Relaxed point defects in Cu3PSe2S2 (Pmn21)

Each is one defect in a periodic cell, named by the atoms that it adds and removes. Nearby atoms may have rearranged, and its site needn't be the most stable one. Unless it was free, the lattice is the bulk crystal's, which may come from another functional.

Rh in place of one Cu atom (Cu23P8RhS16Se16, charge +2), loosely relaxed in r2SCAN:
64
Lattice="7.3707 6.5095 -6.2376 7.3707 -6.5095 -6.2376 -7.3707 6.5095 -6.2376" pbc="T T T"
P 7.363 5.257 -15.648
S 5.638 4.29 -14.962
S 9.104 4.309 -14.95
Se 3.701 7.719 -14.806
Cu 1.887 4.409 -12.774
Cu 5.519 4.297 -12.702
Cu 9.21 4.282 -12.688
Cu 1.851 10.818 -12.706
P 3.754 1.196 -12.601
Cu 7.385 1.103 -12.501
P 11.052 1.174 -12.523
P 3.69 7.718 -12.517
Cu 0.119 1.155 -12.289
S 5.452 2.195 -11.877
S 9.334 2.179 -11.85
S 2.057 2.318 -11.948
S 1.955 8.709 -11.864
Se 3.702 5.617 -11.777
Se -0.029 5.35 -11.706
Se 7.366 5.364 -11.621
Se -0.011 11.862 -11.647
Rh 1.535 1.995 -9.714
Cu -1.803 8.715 -9.653
Cu -1.676 2.154 -9.57
Cu 5.57 2.22 -9.611
Cu 9.165 2.214 -9.582
Cu 1.791 8.726 -9.592
P -0.044 5.289 -9.468
P 7.333 -1.184 -9.449
Cu 3.632 -1.001 -9.411
Cu 11.061 -1.04 -9.372
P 7.358 5.325 -9.381
Cu 3.59 5.377 -9.345
S 5.577 -2.157 -8.762
S 9.069 -2.156 -8.769
S 1.679 4.18 -8.778
S -1.754 4.308 -8.763
Se 7.335 0.926 -8.666
Se 3.596 1.257 -8.688
S 5.625 4.33 -8.73
S 9.087 4.323 -8.718
Se 0.008 7.382 -8.677
Se 3.644 7.642 -8.554
Se -3.667 7.669 -8.614
Se -0.078 0.868 -8.394
Cu 5.474 -2.224 -6.51
Cu -1.848 4.293 -6.508
Cu 1.842 4.284 -6.547
Cu 5.488 4.306 -6.481
Cu 7.373 1.112 -6.254
P 3.64 1.187 -6.292
Cu -0.025 1.17 -5.984
S 5.392 2.19 -5.673
S 5.404 -4.319 -5.611
Se 3.669 -0.905 -5.569
S 1.959 2.236 -5.583
Se -3.683 5.622 -5.602
Se 3.662 5.58 -5.552
S -2 2.244 -5.546
Se -0.011 5.357 -5.453
Cu -1.828 2.203 -3.26
Cu 1.792 2.224 -3.325
Cu 3.661 -1.111 -3.143
Se 0.006 0.913 -2.344

Rh in place of one Cu atom (Cu23P8RhS16Se16, charge +4), loosely relaxed in r2SCAN:
64
Lattice="7.3707 6.5095 -6.2376 7.3707 -6.5095 -6.2376 -7.3707 6.5095 -6.2376" pbc="T T T"
P 7.368 5.378 -15.637
S 5.663 4.337 -15.005
S 9.075 4.338 -15.004
Se 3.655 7.653 -14.798
Cu 1.831 4.213 -12.655
Cu 5.467 4.302 -12.734
Cu 9.275 4.301 -12.734
Cu 1.873 10.851 -12.722
Cu 7.37 1.083 -12.479
P 3.706 1.173 -12.546
P 11.03 1.169 -12.545
P 3.655 7.7 -12.543
S 5.413 2.202 -11.876
S 9.327 2.203 -11.877
Se -0.003 12.019 -11.868
Se 7.371 5.309 -11.755
Se 3.648 5.565 -11.793
S 1.939 8.739 -11.847
S 1.929 2.166 -11.722
Se -0.002 5.383 -11.658
Cu 5.58 2.17 -9.619
Cu 9.16 2.173 -9.62
Cu -1.826 8.724 -9.58
Cu 1.821 8.726 -9.581
Cu -1.859 2.246 -9.497
Cu 1.846 2.239 -9.485
P 7.367 5.238 -9.505
P 7.368 -1.212 -9.387
Cu 3.692 -1.118 -9.365
Cu 11.049 -1.117 -9.363
P -0.001 5.329 -9.399
Cu 3.696 5.405 -9.392
S 5.647 4.291 -8.777
S 9.089 4.293 -8.775
S 5.646 -2.206 -8.706
S 9.092 -2.206 -8.706
S 1.725 4.348 -8.701
S -1.729 4.351 -8.703
Se 7.373 0.903 -8.643
Se -0.007 0.959 -8.633
Se 3.712 1.142 -8.559
Se -0.002 7.447 -8.649
Se -3.682 7.649 -8.572
Se 3.678 7.651 -8.571
Cu 5.491 4.342 -6.486
Cu 5.536 -2.296 -6.418
Cu -1.848 4.28 -6.441
Cu 1.843 4.278 -6.44
Rh 7.369 -5.279 -6.348
P 3.712 1.189 -6.304
Cu -0.001 1.073 -6.237
Cu 7.369 1.119 -6.241
Se 3.72 -0.944 -5.554
S -1.979 2.163 -5.61
S 1.975 2.162 -5.608
S 5.428 2.229 -5.609
S 5.442 -4.343 -5.49
Se -3.673 5.572 -5.534
Se 3.667 5.57 -5.533
Se 0 5.349 -5.42
Cu -1.838 2.205 -3.339
Cu 1.837 2.206 -3.339
Cu 3.669 -1.104 -3.157
Se -0.002 0.867 -2.496

Rh in place of one Cu atom (Cu23P8RhS16Se16, atomic moments summing to 1.7 μB), relaxed in r2SCAN:
64
Lattice="7.3707 6.5095 -6.2376 7.3707 -6.5095 -6.2376 -7.3707 6.5095 -6.2376" pbc="T T T"
P 7.345 5.271 -15.616
S 5.626 4.266 -14.961
S 9.092 4.306 -14.948
Se 3.705 7.706 -14.794
Cu 1.924 4.419 -12.782
Cu 5.522 4.278 -12.695
Cu 9.225 4.277 -12.69
Cu 1.866 10.813 -12.708
P 3.743 1.208 -12.605
Cu 7.419 1.087 -12.522
P 11.07 1.179 -12.532
P 3.698 7.718 -12.535
Cu 0.1 1.17 -12.233
S 2.062 2.311 -11.994
S 5.468 2.173 -11.873
S 9.346 2.176 -11.842
Se 3.72 5.631 -11.759
S 1.971 8.708 -11.846
Se -0.003 5.345 -11.703
Se 7.372 5.35 -11.63
Se 0.002 11.86 -11.631
Rh 1.505 2.019 -9.776
Cu -1.678 2.192 -9.584
Cu 5.478 2.21 -9.61
Cu 9.178 2.198 -9.589
Cu -1.797 8.691 -9.619
Cu 1.855 8.732 -9.589
P 7.346 -1.167 -9.452
Cu 11.059 -1.064 -9.367
Cu 3.67 -1.041 -9.372
P 0.005 5.31 -9.448
P 7.36 5.321 -9.386
Cu 3.635 5.371 -9.33
S 9.07 -2.159 -8.771
S 1.691 4.226 -8.782
S -1.72 4.32 -8.751
S 5.624 -2.169 -8.749
Se 7.326 0.926 -8.673
S 5.642 4.304 -8.711
S 9.081 4.305 -8.719
Se 0.036 7.401 -8.688
Se 3.55 1.227 -8.641
Se -3.678 7.651 -8.612
Se 3.7 7.641 -8.546
Se -0.099 0.813 -8.434
Cu 5.485 -2.219 -6.493
Cu -1.88 4.318 -6.498
Cu 1.862 4.285 -6.543
Cu 5.518 4.283 -6.452
Cu 7.376 1.105 -6.25
P 3.682 1.184 -6.335
Cu -0.006 1.151 -6.024
S 5.412 -4.308 -5.6
Se 3.674 -0.9 -5.55
S -1.976 2.241 -5.568
S 1.987 2.215 -5.604
S 5.413 2.178 -5.626
Se -3.697 5.636 -5.562
Se 0.003 5.346 -5.468
Se 3.679 5.591 -5.545
Cu 1.785 2.222 -3.355
Cu -1.774 2.202 -3.3
Cu 3.68 -1.13 -3.127
Se 0.02 0.882 -2.325

Rh in place of one Cu atom (Cu23P8RhS16Se16, charge -2), relaxed in r2SCAN:
64
Lattice="7.3707 6.5095 -6.2376 7.3707 -6.5095 -6.2376 -7.3707 6.5095 -6.2376" pbc="T T T"
P 7.215 5.408 -15.549
S 5.466 4.2 -14.962
S 8.979 4.292 -14.964
Se 3.805 7.67 -14.796
Cu 9.155 4.249 -12.729
Cu 1.836 4.293 -12.686
Cu 5.485 4.25 -12.72
Cu 1.84 10.795 -12.691
Cu 0.017 1.077 -12.48
Cu 7.378 1.08 -12.52
P 3.658 1.179 -12.55
P 11.075 1.18 -12.528
P 3.725 7.691 -12.533
S 5.423 2.155 -11.87
S 1.98 8.696 -11.86
S 1.962 2.209 -11.849
S 9.339 2.174 -11.844
Se 3.665 5.591 -11.781
Se 7.335 5.403 -11.714
Se -0.038 5.371 -11.638
Se -0.01 11.854 -11.607
Cu 5.547 2.201 -9.618
Cu 9.291 2.202 -9.587
Rh 2.303 2.605 -9.591
Cu -1.918 8.67 -9.59
Cu 1.882 8.735 -9.606
Cu -1.612 2.188 -9.521
Cu 3.583 -1.233 -9.356
P 7.327 -1.191 -9.392
Cu 3.629 5.252 -9.403
P 7.355 5.315 -9.437
P -0.065 5.381 -9.361
Cu 10.991 -1.114 -9.349
Se 0.442 1.188 -8.828
S 5.61 -2.215 -8.696
S 9.047 -2.188 -8.703
Se 7.423 0.912 -8.659
S -1.798 4.344 -8.731
S 5.641 4.293 -8.747
S 9.074 4.29 -8.716
Se -0.039 7.502 -8.682
Se 3.796 1.027 -8.555
S 1.651 4.464 -8.568
Se -3.717 7.573 -8.568
Se 3.687 7.589 -8.55
Cu -1.877 4.27 -6.473
Cu 5.561 4.252 -6.486
Cu 5.49 -2.245 -6.43
Cu 0.115 1.146 -6.447
P 3.73 1.15 -6.296
Cu 1.88 4.29 -6.34
Cu 7.384 1.105 -6.248
S 5.423 -4.339 -5.572
S -1.912 2.16 -5.617
S 2.011 2.174 -5.569
S 5.429 2.176 -5.587
Se 3.638 -0.948 -5.544
Se -3.697 5.585 -5.532
Se 3.718 5.594 -5.531
Se -0.026 5.347 -5.407
Cu -1.854 2.202 -3.352
Cu 1.845 2.228 -3.323
Cu 3.624 -1.176 -3.161
Se -0.002 0.895 -2.426

Rh in place of one Cu atom (Cu23P8RhS16Se16, charge -1, atomic moments summing to 0.9 μB), loosely relaxed in r2SCAN:
64
Lattice="7.3707 6.5095 -6.2376 7.3707 -6.5095 -6.2376 -7.3707 6.5095 -6.2376" pbc="T T T"
P 7.368 5.314 -15.677
S 5.637 4.32 -14.962
S 9.101 4.321 -14.961
Se 3.661 7.656 -14.798
Cu 1.79 4.214 -12.742
Cu 5.463 4.285 -12.71
Cu 9.268 4.287 -12.709
Cu 1.758 10.823 -12.731
Cu 7.369 1.051 -12.518
P 3.739 1.198 -12.537
P 11.001 1.198 -12.538
P 3.661 7.699 -12.545
S 5.478 2.178 -11.861
S 9.261 2.178 -11.867
S 2.04 2.203 -11.791
Se 3.639 5.596 -11.8
S 1.946 8.739 -11.838
Se 7.366 5.313 -11.724
Se 0.001 5.382 -11.677
Se -0.002 12.07 -11.743
Cu -1.837 2.215 -9.562
Cu 1.828 2.215 -9.559
Cu 5.57 2.196 -9.611
Cu 9.162 2.194 -9.618
Cu -1.844 8.739 -9.579
Cu 1.841 8.74 -9.577
P 7.37 5.321 -9.475
P 7.369 -1.213 -9.429
Cu 3.677 -1.108 -9.424
Cu 11.062 -1.108 -9.423
P -0.002 5.309 -9.425
Cu 3.686 5.374 -9.391
S 5.637 -2.21 -8.757
S 9.101 -2.211 -8.757
S 5.659 4.298 -8.764
S 9.08 4.294 -8.764
Se -0.004 0.894 -8.652
Se 7.368 0.874 -8.655
S -1.722 4.308 -8.732
S 1.718 4.307 -8.727
Se -0.001 7.403 -8.678
Se 3.703 1.146 -8.559
Se -3.678 7.628 -8.563
Se 3.675 7.627 -8.562
Cu 5.581 -2.295 -6.505
Cu -1.875 4.262 -6.477
Cu 1.867 4.265 -6.471
Cu 5.608 4.314 -6.494
Rh 7.371 -5.075 -6.259
Cu -0.001 1.072 -6.255
P 3.707 1.188 -6.307
Cu 7.371 1.136 -6.238
S 5.331 -4.307 -5.556
Se 3.728 -0.916 -5.563
S -1.969 2.163 -5.618
S 1.968 2.164 -5.622
S 5.423 2.23 -5.602
Se -3.687 5.588 -5.586
Se 3.683 5.588 -5.585
Se -0.005 5.32 -5.442
Cu -1.833 2.192 -3.362
Cu 1.831 2.193 -3.367
Cu 3.682 -1.135 -3.152
Se 0 0.894 -2.458

Rh in place of one Cu atom (Cu23P8RhS16Se16, charge +1, atomic moments summing to 0.9 μB), loosely relaxed in r2SCAN:
64
Lattice="7.3707 6.5095 -6.2376 7.3707 -6.5095 -6.2376 -7.3707 6.5095 -6.2376" pbc="T T T"
P 7.35 5.256 -15.634
S 5.622 4.292 -14.958
S 9.088 4.3 -14.952
Se 3.714 7.71 -14.804
Cu 1.898 4.408 -12.768
Cu 5.516 4.287 -12.696
Cu 9.216 4.278 -12.69
Cu 1.843 10.813 -12.7
P 3.74 1.202 -12.608
Cu 7.398 1.099 -12.515
P 11.056 1.183 -12.527
P 3.688 7.721 -12.524
Cu 0.119 1.166 -12.275
S 5.445 2.185 -11.872
S 2.063 2.318 -11.945
S 9.337 2.184 -11.838
Se 3.705 5.631 -11.768
S 1.955 8.709 -11.848
Se -0.022 5.351 -11.702
Se 7.368 5.359 -11.628
Se -0.021 11.861 -11.642
Rh 1.524 1.955 -9.726
Cu -1.827 8.73 -9.661
Cu -1.668 2.163 -9.573
Cu 5.536 2.209 -9.603
Cu 9.178 2.212 -9.57
Cu 1.829 8.718 -9.588
P 7.335 -1.177 -9.456
P -0.014 5.314 -9.455
Cu 3.637 -1.06 -9.402
Cu 11.048 -1.054 -9.368
P 7.358 5.326 -9.386
Cu 3.607 5.384 -9.345
S 5.606 -2.17 -8.756
S 9.063 -2.152 -8.763
S 1.675 4.221 -8.785
S -1.734 4.318 -8.763
Se 7.331 0.93 -8.657
Se 3.566 1.214 -8.701
S 5.63 4.321 -8.729
S 9.081 4.319 -8.714
Se -0.004 7.408 -8.694
Se -3.684 7.673 -8.613
Se 3.683 7.645 -8.542
Se -0.078 0.851 -8.404
Cu 1.847 4.295 -6.55
Cu 5.475 -2.218 -6.502
Cu -1.878 4.312 -6.512
Cu 5.473 4.309 -6.484
P 3.637 1.185 -6.329
Cu 7.369 1.115 -6.242
Cu -0.022 1.167 -6
S 5.377 2.191 -5.674
S 5.408 -4.309 -5.603
Se 3.664 -0.895 -5.558
S -1.996 2.25 -5.56
S 1.962 2.233 -5.601
Se -3.702 5.631 -5.586
Se -0.011 5.355 -5.466
Se 3.655 5.596 -5.544
Cu -1.785 2.196 -3.29
Cu 1.781 2.236 -3.35
Cu 3.673 -1.113 -3.13
Se 0.02 0.894 -2.33

Rh in place of one Cu atom (Cu23P8RhS16Se16, charge +3, atomic moments summing to 0.8 μB), loosely relaxed in r2SCAN:
64
Lattice="7.3707 6.5095 -6.2376 7.3707 -6.5095 -6.2376 -7.3707 6.5095 -6.2376" pbc="T T T"
P 7.367 5.377 -15.636
S 5.661 4.332 -15.002
S 9.073 4.331 -15.001
Se 3.654 7.652 -14.793
Cu 1.818 4.197 -12.656
Cu 5.466 4.291 -12.732
Cu 9.275 4.292 -12.732
Cu 1.869 10.846 -12.722
P 3.709 1.162 -12.554
P 11.026 1.163 -12.559
Cu 7.37 1.074 -12.476
P 3.651 7.693 -12.548
S 5.417 2.192 -11.871
S 9.32 2.193 -11.871
Se -0.006 12.014 -11.866
Se 7.37 5.304 -11.755
Se 3.644 5.559 -11.799
S 1.939 8.733 -11.846
S 1.926 2.157 -11.722
Se -0.007 5.383 -11.662
Cu 5.575 2.17 -9.621
Cu 9.162 2.172 -9.621
Cu -1.832 8.723 -9.577
Cu 1.818 8.723 -9.583
Cu -1.864 2.231 -9.517
Cu 1.85 2.229 -9.499
P 7.365 5.236 -9.502
P 7.369 -1.218 -9.389
Cu 3.691 -1.118 -9.358
Cu 11.044 -1.118 -9.357
P -0.005 5.321 -9.402
Cu 3.69 5.381 -9.402
S 5.644 4.285 -8.776
S 9.087 4.286 -8.774
S 5.644 -2.218 -8.711
S 9.091 -2.22 -8.705
Se 7.37 0.882 -8.654
S -1.728 4.332 -8.709
S 1.721 4.335 -8.707
Se -0.009 0.949 -8.644
Se 3.711 1.142 -8.552
Se -0.005 7.432 -8.644
Se -3.686 7.633 -8.573
Se 3.674 7.634 -8.577
Cu 5.49 4.335 -6.487
Cu 5.537 -2.304 -6.426
Cu -1.85 4.268 -6.448
Cu 1.844 4.272 -6.446
Rh 7.371 -5.274 -6.341
P 3.714 1.185 -6.308
Cu -0.002 1.071 -6.236
Cu 7.368 1.123 -6.244
Se 3.72 -0.946 -5.555
S -1.981 2.154 -5.611
S 1.975 2.157 -5.614
S 5.426 2.224 -5.603
S 5.438 -4.349 -5.5
Se -3.67 5.57 -5.532
Se 3.664 5.572 -5.532
Se -0.004 5.337 -5.422
Cu -1.84 2.196 -3.345
Cu 1.833 2.195 -3.347
Cu 3.672 -1.129 -3.156
Se -0.004 0.854 -2.496
